Relaxed structures from a DFT study of these cases:
- an inhibitor layer of benzenethiol (bound by PhSH → C6H5* + S* + ½ H2) on bare W(110)
- a full inhibitor layer of benzenethiol (bound by PhSH → C6H5* + S* + ½ H2) on bare W(110)

They can include metastable forms and reference structures, such as a clean host or a free molecule. Learned potentials proposed many of the starting structures, and made any amorphous part.

A slab (C12H10S2W84), relaxed in r2SCAN+rVV10 with the first 42 atoms held:
108
Lattice="12.9382 0 0 -5.9863 11.47 0 0 0 25" pbc="T T F"
W 3.862 0.273 6
W 11.586 0.819 6
W 6.373 1.365 6
W 1.159 1.912 6
W 8.883 2.458 6
W 3.669 3.004 6
W -1.545 3.55 6
W 6.179 4.096 6
W 0.965 4.643 6
W 8.69 5.189 6
W 3.476 5.735 6
W -1.738 6.281 6
W 5.986 6.827 6
W 0.772 7.374 6
W 8.497 7.92 6
W 3.283 8.466 6
W -1.931 9.012 6
W 5.793 9.558 6
W 0.579 10.104 6
W -4.635 10.651 6
W 3.09 11.197 6
W 0 0 8.235
W 7.724 0.546 8.235
W 2.51 1.092 8.235
W 10.235 1.639 8.235
W 5.021 2.185 8.235
W -0.193 2.731 8.235
W 7.531 3.277 8.235
W 2.317 3.823 8.235
W 10.042 4.37 8.235
W 4.828 4.916 8.235
W -0.386 5.462 8.235
W 7.338 6.008 8.235
W 2.124 6.554 8.235
W -3.09 7.101 8.235
W 4.635 7.647 8.235
W -0.579 8.193 8.235
W 7.145 8.739 8.235
W 1.931 9.285 8.235
W -3.283 9.832 8.235
W 4.441 10.378 8.235
W -0.772 10.924 8.235
W 8.872 2.46 10.445
W 8.705 5.182 10.439
W -1.748 6.3 10.444
W -4.648 10.647 10.441
W 3.849 0.266 10.477
W 11.59 0.832 10.482
W 6.37 1.339 10.485
W 1.163 1.914 10.51
W 3.697 3.003 10.451
W -1.533 3.544 10.488
W 6.187 4.106 10.48
W 0.97 4.642 10.476
W 3.479 5.734 10.499
W 5.982 6.829 10.474
W 0.779 7.358 10.461
W 8.484 7.926 10.494
W 3.264 8.486 10.463
W -1.937 9.009 10.465
W 5.792 9.556 10.495
W 0.573 10.092 10.467
W 3.087 11.212 10.467
W 7.732 0.53 12.61
W 2.549 1.105 12.614
W 5.029 2.221 12.615
W 7.538 3.272 12.598
W 10.041 4.374 12.602
W -0.463 5.49 12.633
W 1.911 9.281 12.602
W 10.251 1.643 12.691
W 2.43 3.794 12.672
W 4.857 4.907 12.695
W 7.395 5.97 12.651
W 2.111 6.542 12.658
W -3.118 7.03 12.714
W 4.548 7.653 12.651
W -0.595 8.225 12.669
W 7.12 8.721 12.667
W -3.301 9.829 12.651
W 6.935 11.457 12.676
W -0.123 2.808 12.799
W 4.394 10.358 12.775
W -0.759 10.957 12.8
C -2.437 8.219 14.339
C 12.076 1.58 14.36
S 1.014 4.741 14.361
S 6.042 6.944 14.377
C -0.139 0.379 14.831
C 10.679 1.681 14.835
C -1.042 8.144 14.818
C -3.18 9.423 14.784
C -2.439 10.645 14.889
C 9.937 0.47 14.957
C -0.318 9.36 14.968
C -0.988 10.641 14.978
C 6.066 10.647 14.967
C 4.619 10.658 14.979
H 3.054 0.07 15.269
H 0.832 0.474 15.301
H 8.915 0.504 15.33
H 10.323 2.59 15.306
H -0.658 7.23 15.255
H -4.122 9.317 15.311
H 0.701 9.33 15.351
H 4.111 9.821 15.445
H 6.549 9.753 15.356
H 5.478 0.002 15.482
